Relaxed surfaces of Hf5B8Au2 (P-3m1)

Miller indices refer to the conventional cell with roughly a = 3.1 Å, c = 20.4 Å. A slab's termination, or an adsorbate's site, needn't be the most stable one. Unless it was free, the lattice is the bulk crystal's, which may come from another functional.

A (0001) slab (2 Au, 8 B and 5 Hf atoms), relaxed in PBEsol:
15
Lattice="3.1333 0 0 -1.5666 2.7135 0 0 0 33.1052" pbc="T T F"
Au 1.567 0.904 7.547
Hf 0 0 9.696
B 1.567 0.904 11.39
B 0 1.809 11.378
Hf 0 0 13.113
B 1.567 0.904 14.833
B 0 1.809 14.829
Hf 0 0 16.553
B 1.567 0.904 18.276
B 0 1.809 18.273
Hf 0 0 19.992
B 1.567 0.904 21.727
B 0 1.809 21.715
Hf 0 0 23.41
Au 0 1.809 25.558
